Relaxed structures from a DFT study of GaAs (F-43m); in tension along [110]

They can include metastable forms, forms that only their symmetry keeps from distorting, and reference structures, such as a clean host or a free molecule. Many lattices were held, and may come from another functional.

The crystal (GaAs), relaxed in r2SCAN with its tensile strain held at 1% and its other strains free:
{"group": "Imm2", "cell": {"a": 4.009, "b": 4.049, "c": 5.645}, "sites": [["As", "2b", 0, 0.5, 0.7507], ["Ga", "2a", 0, 0, 0.9993]]}

The crystal (GaAs), relaxed in r2SCAN with its tensile strain held at 2.5% and its other strains free:
{"group": "Imm2", "cell": {"a": 4.008, "b": 4.11, "c": 5.61}, "sites": [["As", "2b", 0, 0.5, 0.7517], ["Ga", "2a", 0, 0, 0.9983]]}

The crystal (GaAs), relaxed in r2SCAN with its tensile strain held at 5% and its other strains free:
{"group": "Imm2", "cell": {"a": 4.009, "b": 4.21, "c": 5.546}, "sites": [["As", "2b", 0, 0.5, 0.753], ["Ga", "2a", 0, 0, 0.997]]}

The crystal (GaAs), relaxed in r2SCAN with its tensile strain held at 7.5% and its other strains free:
{"group": "Imm2", "cell": {"a": 4.006, "b": 4.31, "c": 5.484}, "sites": [["As", "2a", 0, 0, 0.7546], ["Ga", "2b", 0, 0.5, 0.9954]]}

The crystal (GaAs), relaxed in r2SCAN with its tensile strain held at 10% and its other strains free:
{"group": "Imm2", "cell": {"a": 4.01, "b": 4.41, "c": 5.415}, "sites": [["As", "2a", 0, 0, 0.7558], ["Ga", "2b", 0, 0.5, 0.9942]]}

The crystal (GaAs), relaxed in r2SCAN with its tensile strain held at 12.5% and its other strains free:
{"group": "Imm2", "cell": {"a": 4.013, "b": 4.51, "c": 5.346}, "sites": [["As", "2a", 0, 0, 0.757], ["Ga", "2b", 0, 0.5, 0.993]]}

The crystal (GaAs), relaxed in r2SCAN with its tensile strain held at 15% and its other strains free:
{"group": "Imm2", "cell": {"a": 4.014, "b": 4.611, "c": 5.277}, "sites": [["As", "2b", 0, 0.5, 0.7584], ["Ga", "2a", 0, 0, 0.9916]]}

The crystal (GaAs), relaxed in r2SCAN with its tensile strain held at 17.5% and its other strains free:
{"group": "Imm2", "cell": {"a": 4.017, "b": 4.711, "c": 5.204}, "sites": [["As", "2b", 0, 0.5, 0.7598], ["Ga", "2a", 0, 0, 0.9902]]}

The crystal (GaAs), relaxed in r2SCAN with its tensile strain held at 20% and its other strains free:
{"group": "Imm2", "cell": {"a": 4.024, "b": 4.811, "c": 5.124}, "sites": [["As", "2b", 0, 0.5, 0.7611], ["Ga", "2a", 0, 0, 0.9889]]}

The crystal (GaAs), relaxed in r2SCAN with its tensile strain held at 22.5% and its other strains free:
{"group": "Imm2", "cell": {"a": 4.025, "b": 4.911, "c": 5.043}, "sites": [["As", "2a", 0, 0, 0.7625], ["Ga", "2b", 0, 0.5, 0.9875]]}

The crystal (GaAs), relaxed in r2SCAN with its tensile strain held at 30% and its other strains free:
{"group": "Imm2", "cell": {"a": 4.031, "b": 5.212, "c": 4.705}, "sites": [["As", "2b", 0, 0.5, 0.7702], ["Ga", "2a", 0, 0, 0.9798]]}

The crystal (GaAs), relaxed in r2SCAN with its tensile strain held at 32.5% and its other strains free:
{"group": "Imm2", "cell": {"a": 4.021, "b": 5.312, "c": 4.565}, "sites": [["As", "2b", 0, 0.5, 0.7752], ["Ga", "2a", 0, 0, 0.9748]]}

The crystal (GaAs), relaxed in r2SCAN with its tensile strain held at 27.5% and its other strains free:
{"group": "Imm2", "cell": {"a": 4.028, "b": 5.112, "c": 4.806}, "sites": [["As", "2b", 0, 0.5, 0.7681], ["Ga", "2a", 0, 0, 0.9819]]}

The crystal (GaAs), relaxed in r2SCAN with its tensile strain held at 25% and its other strains free:
{"group": "Imm2", "cell": {"a": 4.028, "b": 5.012, "c": 4.93}, "sites": [["As", "2a", 0, 0, 0.765], ["Ga", "2b", 0, 0.5, 0.985]]}

The crystal (GaAs), relaxed in PBEsol with its tensile strain held at 1% and its other strains free:
{"group": "Imm2", "cell": {"a": 4.004, "b": 4.043, "c": 5.637}, "sites": [["As", "2b", 0, 0.5, 0.7506], ["Ga", "2a", 0, 0, 0.9994]]}

The crystal (GaAs), relaxed in PBEsol with its tensile strain held at 2.5% and its other strains free:
{"group": "Imm2", "cell": {"a": 4.002, "b": 4.103, "c": 5.597}, "sites": [["As", "2a", 0, 0, 0.7517], ["Ga", "2b", 0, 0.5, 0.9983]]}

The crystal (GaAs), relaxed in PBEsol with its tensile strain held at 5% and its other strains free:
{"group": "Imm2", "cell": {"a": 4.002, "b": 4.204, "c": 5.532}, "sites": [["As", "2a", 0, 0, 0.7533], ["Ga", "2b", 0, 0.5, 0.9967]]}

The crystal (GaAs), relaxed in PBEsol with its tensile strain held at 7.5% and its other strains free:
{"group": "Imm2", "cell": {"a": 4.002, "b": 4.304, "c": 5.464}, "sites": [["As", "2a", 0, 0, 0.7549], ["Ga", "2b", 0, 0.5, 0.9951]]}

The crystal (GaAs), relaxed in PBEsol with its tensile strain held at 10% and its other strains free:
{"group": "Imm2", "cell": {"a": 4.004, "b": 4.404, "c": 5.392}, "sites": [["As", "2a", 0, 0, 0.7564], ["Ga", "2b", 0, 0.5, 0.9936]]}

The crystal (GaAs), relaxed in PBEsol with its tensile strain held at 12.5% and its other strains free:
{"group": "Imm2", "cell": {"a": 4.006, "b": 4.504, "c": 5.315}, "sites": [["As", "2a", 0, 0, 0.758], ["Ga", "2b", 0, 0.5, 0.992]]}

The crystal (GaAs), relaxed in PBEsol with its tensile strain held at 15% and its other strains free:
{"group": "Imm2", "cell": {"a": 4.01, "b": 4.604, "c": 5.233}, "sites": [["As", "2b", 0, 0.5, 0.7596], ["Ga", "2a", 0, 0, 0.9904]]}

The crystal (GaAs), relaxed in PBEsol with its tensile strain held at 17.5% and its other strains free:
{"group": "Imm2", "cell": {"a": 4.015, "b": 4.704, "c": 5.147}, "sites": [["As", "2b", 0, 0.5, 0.7614], ["Ga", "2a", 0, 0, 0.9886]]}

The crystal (GaAs), relaxed in PBEsol with its tensile strain held at 22.5% and its other strains free:
{"group": "Imm2", "cell": {"a": 4.023, "b": 4.904, "c": 4.852}, "sites": [["As", "2b", 0, 0.5, 0.7683], ["Ga", "2a", 0, 0, 0.9817]]}

The crystal (GaAs), relaxed in PBEsol with its tensile strain held at 25% and its other strains free:
{"group": "Imm2", "cell": {"a": 4.018, "b": 5.004, "c": 4.654}, "sites": [["As", "2b", 0, 0.5, 0.7748], ["Ga", "2a", 0, 0, 0.9752]]}

The crystal (GaAs), relaxed in PBEsol with its tensile strain held at 20% and its other strains free:
{"group": "Imm2", "cell": {"a": 4.02, "b": 4.804, "c": 5.008}, "sites": [["As", "2b", 0, 0.5, 0.7645], ["Ga", "2a", 0, 0, 0.9855]]}

The crystal (GaAs), relaxed in RPBE with its tensile strain held at 1% and its other strains free:
{"group": "Imm2", "cell": {"a": 4.104, "b": 4.146, "c": 5.783}, "sites": [["As", "2b", 0, 0.5, 0.7506], ["Ga", "2a", 0, 0, 0.9994]]}

The crystal (GaAs), relaxed in RPBE with its tensile strain held at 2.5% and its other strains free:
{"group": "Imm2", "cell": {"a": 4.104, "b": 4.208, "c": 5.75}, "sites": [["As", "2b", 0, 0.5, 0.7515], ["Ga", "2a", 0, 0, 0.9985]]}

The crystal (GaAs), relaxed in RPBE with its tensile strain held at 5% and its other strains free:
{"group": "Imm2", "cell": {"a": 4.102, "b": 4.31, "c": 5.69}, "sites": [["As", "2a", 0, 0, 0.7529], ["Ga", "2b", 0, 0.5, 0.9971]]}

The crystal (GaAs), relaxed in RPBE with its tensile strain held at 7.5% and its other strains free:
{"group": "Imm2", "cell": {"a": 4.104, "b": 4.413, "c": 5.632}, "sites": [["As", "2a", 0, 0, 0.7539], ["Ga", "2b", 0, 0.5, 0.9961]]}

The crystal (GaAs), relaxed in RPBE with its tensile strain held at 10% and its other strains free:
{"group": "Imm2", "cell": {"a": 4.106, "b": 4.515, "c": 5.576}, "sites": [["As", "2b", 0, 0.5, 0.755], ["Ga", "2a", 0, 0, 0.995]]}

The crystal (GaAs), relaxed in RPBE with its tensile strain held at 12.5% and its other strains free:
{"group": "Imm2", "cell": {"a": 4.107, "b": 4.618, "c": 5.514}, "sites": [["As", "2a", 0, 0, 0.7562], ["Ga", "2b", 0, 0.5, 0.9938]]}

The crystal (GaAs), relaxed in RPBE with its tensile strain held at 15% and its other strains free:
{"group": "Imm2", "cell": {"a": 4.108, "b": 4.721, "c": 5.449}, "sites": [["As", "2b", 0, 0.5, 0.7573], ["Ga", "2a", 0, 0, 0.9927]]}

The crystal (GaAs), relaxed in RPBE with its tensile strain held at 17.5% and its other strains free:
{"group": "Imm2", "cell": {"a": 4.111, "b": 4.823, "c": 5.384}, "sites": [["As", "2a", 0, 0, 0.7584], ["Ga", "2b", 0, 0.5, 0.9916]]}

The crystal (GaAs), relaxed in RPBE with its tensile strain held at 20% and its other strains free:
{"group": "Imm2", "cell": {"a": 4.114, "b": 4.926, "c": 5.313}, "sites": [["As", "2b", 0, 0.5, 0.7594], ["Ga", "2a", 0, 0, 0.9906]]}

The crystal (GaAs), relaxed in RPBE with its tensile strain held at 22.5% and its other strains free:
{"group": "Imm2", "cell": {"a": 4.118, "b": 5.029, "c": 5.236}, "sites": [["As", "2b", 0, 0.5, 0.7606], ["Ga", "2a", 0, 0, 0.9894]]}

The crystal (GaAs), relaxed in RPBE with its tensile strain held at 30% and its other strains free:
{"group": "Imm2", "cell": {"a": 4.121, "b": 5.336, "c": 4.977}, "sites": [["As", "2a", 0, 0, 0.7654], ["Ga", "2b", 0, 0.5, 0.9846]]}

The crystal (GaAs), relaxed in RPBE with its tensile strain held at 32.5% and its other strains free:
{"group": "Imm2", "cell": {"a": 4.118, "b": 5.439, "c": 4.796}, "sites": [["As", "2b", 0, 0.5, 0.7709], ["Ga", "2a", 0, 0, 0.9791]]}

The crystal (GaAs), relaxed in RPBE with its tensile strain held at 27.5% and its other strains free:
{"group": "Imm2", "cell": {"a": 4.121, "b": 5.234, "c": 5.06}, "sites": [["As", "2b", 0, 0.5, 0.7639], ["Ga", "2a", 0, 0, 0.9861]]}

The crystal (GaAs), relaxed in RPBE with its tensile strain held at 25% and its other strains free:
{"group": "Imm2", "cell": {"a": 4.12, "b": 5.131, "c": 5.159}, "sites": [["As", "2a", 0, 0, 0.7619], ["Ga", "2b", 0, 0.5, 0.9881]]}
